Relaxed crystal structures

AgNbS2 (P63/mmc), relaxed in r2SCAN:
{"group": "P6_3/mmc", "cell": {"a": 3.347, "c": 15.762}, "sites": [["Ag", "2a", 0, 0, 0], ["Nb", "2c", "1/3", "2/3", 0.25], ["S", "4e", 0, 0, 0.1519]]}

PbNbS2 (P63/mmc), relaxed in r2SCAN:
{"group": "P6_3/mmc", "cell": {"a": 3.383, "c": 17.877}, "sites": [["Pb", "2a", 0, 0, 0], ["Nb", "2c", "1/3", "2/3", 0.25], ["S", "4e", 0, 0, 0.1641]]}

PbTaS2 (P63/mmc), relaxed in r2SCAN:
{"group": "P6_3/mmc", "cell": {"a": 3.367, "c": 17.948}, "sites": [["Pb", "2a", 0, 0, 0], ["Ta", "2c", "1/3", "2/3", 0.25], ["S", "4e", 0, 0, 0.1643]]}

LiPdH2 (P63/mmc), relaxed in r2SCAN:
{"group": "P6_3/mmc", "cell": {"a": 2.835, "c": 10.416}, "sites": [["Pd", "2a", 0, 0, 0], ["Li", "2c", "1/3", "2/3", 0.25], ["H", "4e", 0, 0, 0.1567]]}

LiPdH2 (R-3m), relaxed in r2SCAN:
{"group": "R-3m", "cell": {"a": 2.855, "c": 15.169}, "sites": [["Pd", "3a", 0, 0, 0], ["Li", "3b", 0, 0, 0.5], ["H", "6c", 0, 0, 0.1074]]}

BiNbS2 (P63/mmc), relaxed in r2SCAN:
{"group": "P6_3/mmc", "cell": {"a": 3.401, "c": 17.479}, "sites": [["Bi", "2a", 0, 0, 0], ["Nb", "2c", "1/3", "2/3", 0.25], ["S", "4e", 0, 0, 0.1627]]}

InNbS2 (P63/mmc), relaxed in r2SCAN:
{"group": "P6_3/mmc", "cell": {"a": 3.325, "c": 17.521}, "sites": [["In", "2a", 0, 0, 0], ["Nb", "2c", "1/3", "2/3", 0.25], ["S", "4e", 0, 0, 0.1611]]}

BiTaS2 (P63/mmc), relaxed in r2SCAN:
{"group": "P6_3/mmc", "cell": {"a": 3.383, "c": 17.55}, "sites": [["Bi", "2a", 0, 0, 0], ["Ta", "2c", "1/3", "2/3", 0.25], ["S", "4e", 0, 0, 0.1631]]}

SnTaN2 (P63/mmc), relaxed in r2SCAN:
{"group": "P6_3/mmc", "cell": {"a": 3.071, "c": 13.458}, "sites": [["Sn", "2a", 0, 0, 0], ["Ta", "2c", "1/3", "2/3", 0.25], ["N", "4e", 0, 0, 0.161]]}

SnNbS2 (P63/mmc), relaxed in r2SCAN:
{"group": "P6_3/mmc", "cell": {"a": 3.346, "c": 17.384}, "sites": [["Sn", "2a", 0, 0, 0], ["Nb", "2c", "1/3", "2/3", 0.25], ["S", "4e", 0, 0, 0.1608]]}

AuNbS2 (P63/mmc), relaxed in r2SCAN:
{"group": "P6_3/mmc", "cell": {"a": 3.352, "c": 15.459}, "sites": [["Au", "2a", 0, 0, 0], ["Nb", "2c", "1/3", "2/3", 0.25], ["S", "4e", 0, 0, 0.1505]]}

AuNbS2 (P63/mmc), relaxed in PBEsol:
{"group": "P6_3/mmc", "cell": {"a": 3.29, "c": 15.418}, "sites": [["Au", "2a", 0, 0, 0], ["Nb", "2c", "1/3", "2/3", 0.25], ["S", "4e", 0, 0, 0.1498]]}
